Relaxed crystal structures

Ga4Ge3 (I4/mmm), relaxed in r2SCAN:
{"group": "I4/mmm", "cell": {"a": 4.346, "c": 14.959}, "sites": [["Ga", "8g", 0, 0.5, 0.1051], ["Ge", "2a", 0, 0, 0], ["Ge", "4e", 0, 0, 0.2981]]}

Ga4Ge3 (P-4m2), relaxed in r2SCAN:
{"group": "P-4m2", "cell": {"a": 3.98, "c": 98.197}, "sites": [["Ge", "1a", 0, 0, 0], ["Ge", "2g", 0, 0.5, 0.0145], ["Ge", "2f", 0.5, 0.5, 0.0291], ["Ge", "2g", 0, 0.5, 0.9564], ["Ge", "2e", 0, 0, 0.0581], ["Ge", "2g", 0, 0.5, 0.0727], ["Ge", "2f", 0.5, 0.5, 0.0872], ["Ge", "2g", 0, 0.5, 0.8983], ["Ge", "2e", 0, 0, 0.1163], ["Ge", "2g", 0, 0.5, 0.1308], ["Ge", "2f", 0.5, 0.5, 0.1453], ["Ge", "2g", 0, 0.5, 0.8401], ["Ge", "2e", 0, 0, 0.1744], ["Ge", "2g", 0, 0.5, 0.189], ["Ge", "2f", 0.5, 0.5, 0.2035], ["Ge", "2g", 0, 0.5, 0.7819], ["Ge", "2e", 0, 0, 0.2327], ["Ga", "2g", 0, 0.5, 0.2476], ["Ga", "2e", 0, 0, 0.2677], ["Ga", "2f", 0.5, 0.5, 0.2653], ["Ga", "2g", 0, 0.5, 0.2915], ["Ga", "2g", 0, 0.5, 0.7132], ["Ga", "2e", 0, 0, 0.3147], ["Ga", "2f", 0.5, 0.5, 0.3114], ["Ga", "2g", 0, 0.5, 0.3378], ["Ga", "2g", 0, 0.5, 0.6655], ["Ga", "2e", 0, 0, 0.3618], ["Ga", "2f", 0.5, 0.5, 0.3577], ["Ga", "2g", 0, 0.5, 0.3845], ["Ga", "2g", 0, 0.5, 0.6181], ["Ga", "2e", 0, 0, 0.408], ["Ga", "2f", 0.5, 0.5, 0.4047], ["Ga", "2g", 0, 0.5, 0.4319], ["Ga", "2g", 0, 0.5, 0.5719], ["Ga", "2e", 0, 0, 0.4543], ["Ga", "2f", 0.5, 0.5, 0.4522], ["Ga", "2g", 0, 0.5, 0.4788], ["Ga", "2g", 0, 0.5, 0.5252], ["Ga", "1d", 0, 0, 0.5], ["Ga", "1c", 0.5, 0.5, 0.5]]}

Ga4Ge3 (Pm), relaxed in r2SCAN:
{"group": "Pm", "cell": {"a": 7.873, "b": 4.099, "c": 50.079, "beta": 90.01}, "sites": [["Ge", "1a", 0.24, 0, 0], ["Ge", "1a", 0.7589, 0, 0.0021], ["Ge", "1a", 0.0019, 0, 0.0321], ["Ge", "1a", 0.4992, 0, 0.0281], ["Ge", "1b", 0.0044, 0.5, 0.0594], ["Ge", "1b", 0.4964, 0.5, 0.0566], ["Ge", "1b", 0.2553, 0.5, 0.0874], ["Ge", "1b", 0.7463, 0.5, 0.0863], ["Ge", "1a", 0.254, 0, 0.115], ["Ge", "1a", 0.7476, 0, 0.1142], ["Ge", "1a", -0.0002, 0, 0.143], ["Ge", "1a", 0.502, 0, 0.144], ["Ge", "1b", 0.0004, 0.5, 0.1709], ["Ge", "1b", 0.5015, 0.5, 0.1716], ["Ge", "1b", 0.2498, 0.5, 0.2002], ["Ge", "1b", 0.7522, 0.5, 0.2002], ["Ge", "1a", 0.2501, 0, 0.228], ["Ge", "1a", 0.752, 0, 0.2278], ["Ge", "1a", 0.0002, 0, 0.257], ["Ge", "1a", 0.5019, 0, 0.2566], ["Ge", "1b", -0.0004, 0.5, 0.2847], ["Ge", "1b", 0.5025, 0.5, 0.2844], ["Ge", "1b", 0.2519, 0.5, 0.313], ["Ge", "1b", 0.7503, 0.5, 0.314], ["Ge", "1a", 0.2516, 0, 0.3405], ["Ge", "1a", 0.7496, 0, 0.342], ["Ge", "1a", 0.0051, 0, 0.3699], ["Ge", "1a", 0.4959, 0, 0.3704], ["Ge", "1b", 0.0147, 0.5, 0.3977], ["Ge", "1b", 0.4935, 0.5, 0.3985], ["Ge", "1b", 0.2521, 0.5, 0.4315], ["Ge", "1b", 0.7555, 0.5, 0.4249], ["Ga", "1a", 0.1447, 0, 0.4576], ["Ga", "1a", 0.8204, 0, 0.4527], ["Ga", "1b", 0.544, 0.5, 0.4664], ["Ga", "1a", 0.6359, 0, 0.497], ["Ga", "1a", 0.3217, 0, 0.5062], ["Ga", "1b", 0.1214, 0.5, 0.4943], ["Ga", "1b", 0.8213, 0.5, 0.5104], ["Ga", "1a", 0.1346, 0, 0.5552], ["Ga", "1a", 0.8259, 0, 0.5443], ["Ga", "1b", 0.6302, 0.5, 0.5575], ["Ga", "1b", 0.3281, 0.5, 0.5415], ["Ga", "1a", 0.6352, 0, 0.591], ["Ga", "1a", 0.3266, 0, 0.6035], ["Ga", "1b", 0.1358, 0.5, 0.5897], ["Ga", "1b", 0.8303, 0.5, 0.6046], ["Ga", "1a", 0.1384, 0, 0.6518], ["Ga", "1a", 0.8309, 0, 0.6384], ["Ga", "1b", 0.6364, 0.5, 0.652], ["Ga", "1b", 0.3301, 0.5, 0.6378], ["Ga", "1a", 0.6333, 0, 0.6857], ["Ga", "1a", 0.3269, 0, 0.6996], ["Ga", "1b", 0.1349, 0.5, 0.6855], ["Ga", "1b", 0.8286, 0.5, 0.6994], ["Ga", "1a", 0.1342, 0, 0.7472], ["Ga", "1a", 0.8286, 0, 0.7328], ["Ga", "1b", 0.6339, 0.5, 0.7467], ["Ga", "1b", 0.3269, 0.5, 0.7333], ["Ga", "1a", 0.6363, 0, 0.7802], ["Ga", "1a", 0.3299, 0, 0.7949], ["Ga", "1b", 0.1379, 0.5, 0.7812], ["Ga", "1b", 0.8295, 0.5, 0.7941], ["Ga", "1a", 0.1389, 0, 0.8437], ["Ga", "1a", 0.8328, 0, 0.8283], ["Ga", "1b", 0.6381, 0.5, 0.841], ["Ga", "1b", 0.3293, 0.5, 0.8292], ["Ga", "1a", 0.6337, 0, 0.8751], ["Ga", "1a", 0.3326, 0, 0.8912], ["Ga", "1b", 0.1331, 0.5, 0.8783], ["Ga", "1b", 0.8239, 0.5, 0.8887], ["Ga", "1a", 0.1141, 0, 0.9336], ["Ga", "1a", 0.8051, 0, 0.9234], ["Ga", "1b", 0.6368, 0.5, 0.9365], ["Ga", "1b", 0.3293, 0.5, 0.9275], ["Ge", "1b", 0.1474, 0.5, 0.9726], ["Ga", "1b", 0.8222, 0.5, 0.9771]]}

Ga4Ge3 (C2/m), relaxed in r2SCAN:
{"group": "C2/m", "cell": {"a": 12.994, "b": 4.082, "c": 55.364, "beta": 89.11}, "sites": [["Ge", "4i", 0.9079, 0, 0.0041], ["Ge", "4i", 0.1787, 0, 0.0349], ["Ge", "4i", 0.3631, 0, 0.027], ["Ge", "4i", 0.4497, 0, 0.066], ["Ge", "4i", 0.6339, 0, 0.0578], ["Ge", "4i", 0.7205, 0, 0.0968], ["Ge", "4i", 0.9049, 0, 0.0889], ["Ge", "4i", -0.0085, 0, 0.128], ["Ge", "4i", 0.1756, 0, 0.1197], ["Ge", "4i", 0.2624, 0, 0.1586], ["Ge", "4i", 0.4468, 0, 0.1509], ["Ge", "4i", 0.5333, 0, 0.19], ["Ge", "4i", 0.7167, 0, 0.1814], ["Ge", "4i", 0.8049, 0, 0.2199], ["Ge", "4i", -0.0078, 0, 0.2134], ["Ga", "4i", 0.4484, 0, 0.2716], ["Ga", "4i", 0.2898, 0, 0.2451], ["Ga", "4i", 0.0707, 0, 0.2538], ["Ga", "4i", 0.6807, 0, 0.2674], ["Ga", "4i", 0.1566, 0, 0.3253], ["Ga", "4i", -0.0038, 0, 0.3002], ["Ga", "4i", 0.7664, 0, 0.3074], ["Ga", "4i", 0.3864, 0, 0.3189], ["Ga", "4i", 0.8487, 0, 0.3787], ["Ga", "4i", 0.6863, 0, 0.3544], ["Ga", "4i", 0.4589, 0, 0.3603], ["Ga", "4i", 0.0761, 0, 0.3726], ["Ga", "4i", 0.5418, 0, 0.4321], ["Ga", "4i", 0.3799, 0, 0.4076], ["Ga", "4i", 0.1517, 0, 0.4138], ["Ga", "4i", 0.77, 0, 0.4259], ["Ga", "4i", 0.2347, 0, 0.4855], ["Ga", "4i", 0.0727, 0, 0.4611], ["Ga", "4i", 0.8445, 0, 0.4672], ["Ga", "4i", 0.4626, 0, 0.4794]]}

Ga4Ge3 (C2/m), relaxed in r2SCAN:
{"group": "C2/m", "cell": {"a": 7.264, "b": 4.098, "c": 99.89, "beta": 85.12}, "sites": [["Ge", "4i", 0.1612, 0, 0.0039], ["Ge", "4i", 0.1315, 0, 0.0287], ["Ge", "4i", 0.4538, 0, 0.0364], ["Ge", "4i", 0.4242, 0, 0.0612], ["Ge", "4i", 0.7465, 0, 0.069], ["Ge", "4i", 0.7169, 0, 0.0938], ["Ge", "4i", 0.0392, 0, 0.1015], ["Ge", "4i", 0.0096, 0, 0.1263], ["Ge", "4i", 0.332, 0, 0.1341], ["Ge", "4i", 0.3022, 0, 0.1589], ["Ge", "4i", 0.6246, 0, 0.1666], ["Ge", "4i", 0.5952, 0, 0.1914], ["Ge", "4i", -0.0824, 0, 0.1992], ["Ge", "4i", -0.1097, 0, 0.224], ["Ge", "4i", 0.2128, 0, 0.2319], ["Ga", "4i", 0.1617, 0, 0.2565], ["Ga", "4i", 0.8302, 0, 0.2675], ["Ga", "4i", 0.1741, 0, 0.2821], ["Ga", "4i", 0.8408, 0, 0.2946], ["Ga", "4i", 0.5106, 0, 0.3064], ["Ga", "4i", 1.0393, 0, 0.3232], ["Ga", "4i", 0.345, 0, 0.3321], ["Ga", "4i", 0.8371, 0, 0.3483], ["Ga", "4i", 0.5137, 0, 0.3568], ["Ga", "4i", 0.9916, 0, 0.3731], ["Ga", "4i", 0.2957, 0, 0.3814], ["Ga", "4i", 0.7745, 0, 0.3976], ["Ga", "4i", 0.4513, 0, 0.4061], ["Ga", "4i", 0.935, 0, 0.4222], ["Ga", "4i", 0.2377, 0, 0.4306], ["Ga", "4i", 0.7191, 0, 0.4467], ["Ga", "4i", 0.3963, 0, 0.4552], ["Ga", "4i", 0.8774, 0, 0.4712], ["Ga", "4i", 0.1805, 0, 0.4797], ["Ga", "4i", 0.6613, 0, 0.4958]]}

Ga4Ge3 (P63/m), relaxed in r2SCAN:
{"group": "P6_3/m", "cell": {"a": 10.251, "c": 4.204}, "sites": [["Ge", "6h", 0.128, 0.7247, 0.25], ["Ga", "6h", 0.3179, -0.0067, 0.25], ["Ga", "2c", "1/3", "2/3", 0.25]]}

Ga4Ge3 (C2/m), relaxed in r2SCAN:
{"group": "C2/m", "cell": {"a": 73.703, "b": 4.122, "c": 9.738, "beta": 86.52}, "sites": [["Ge", "4i", -0.0012, 0, 0.1261], ["Ge", "4i", 0.5142, 0, 0.1995], ["Ge", "4i", 0.5157, 0, 0.4507], ["Ge", "4i", 0.0311, 0, 0.5257], ["Ge", "4i", 0.0329, 0, 0.776], ["Ge", "4i", 0.5488, 0, 0.8476], ["Ge", "4i", 0.5456, 0, 0.1005], ["Ge", "4i", 0.0604, 0, 0.1766], ["Ge", "4i", 0.0625, 0, 0.4265], ["Ge", "4i", 0.5782, 0, 0.4998], ["Ge", "4i", 0.5812, 0, 0.7496], ["Ge", "4i", 0.0972, 0, 0.8233], ["Ge", "4i", 0.0911, 0, 0.0732], ["Ge", "4i", 0.6065, 0, 0.1397], ["Ge", "4i", 0.609, 0, 0.39], ["Ga", "4i", 0.1321, 0, 0.3448], ["Ga", "4i", 0.6393, 0, 0.4994], ["Ga", "4i", 0.132, 0, 0.8361], ["Ga", "4i", 0.6363, 0, 0.016], ["Ga", "4i", 0.1547, 0, 0.5929], ["Ga", "4i", 0.6539, 0, 0.7672], ["Ga", "4i", 0.1553, 0, 0.0816], ["Ga", "4i", 0.6562, 0, 0.2523], ["Ga", "4i", 0.6883, 0, 0.3181], ["Ga", "4i", 0.1871, 0, 0.4951], ["Ga", "4i", 0.6869, 0, 0.8182], ["Ga", "4i", 0.1877, 0, 0.9883], ["Ga", "4i", 0.7075, 0, 0.5591], ["Ga", "4i", 0.2073, 0, 0.7327], ["Ga", "4i", 0.7076, 0, 0.0573], ["Ga", "4i", 0.2078, 0, 0.2307], ["Ga", "4i", 0.2402, 0, 0.2937], ["Ga", "4i", 0.7399, 0, 0.4667], ["Ga", "4i", 0.2398, 0, 0.7928], ["Ga", "4i", 0.7401, 0, 0.9658]]}

Ga4Ge3 (C2/c), relaxed in r2SCAN:
{"group": "C2/c", "cell": {"a": 6.522, "b": 54.542, "c": 6.716, "beta": 90.15}, "sites": [["Ga", "8f", 0.0426, 0.2273, 0.0434], ["Ga", "8f", 0.0425, 0.2728, 0.0447], ["Ga", "8f", 0.0448, 0.1339, 0.0455], ["Ga", "8f", 0.0544, 0.3648, 0.0272], ["Ga", "8f", 0.2067, 0.2036, 0.7076], ["Ga", "8f", 0.2073, 0.296, 0.708], ["Ga", "8f", 0.2117, 0.1581, 0.7042], ["Ga", "8f", 0.2128, 0.3415, 0.6996], ["Ge", "8f", 0.0604, 0.4076, 0.4219], ["Ge", "8f", 0.063, 0.093, 0.5786], ["Ge", "8f", 0.0634, 0.0186, 0.5806], ["Ge", "8f", 0.0624, 0.0557, 0.0806], ["Ge", "8f", 0.063, 0.4815, 0.4194], ["Ge", "8f", 0.065, 0.4445, 0.9181]]}
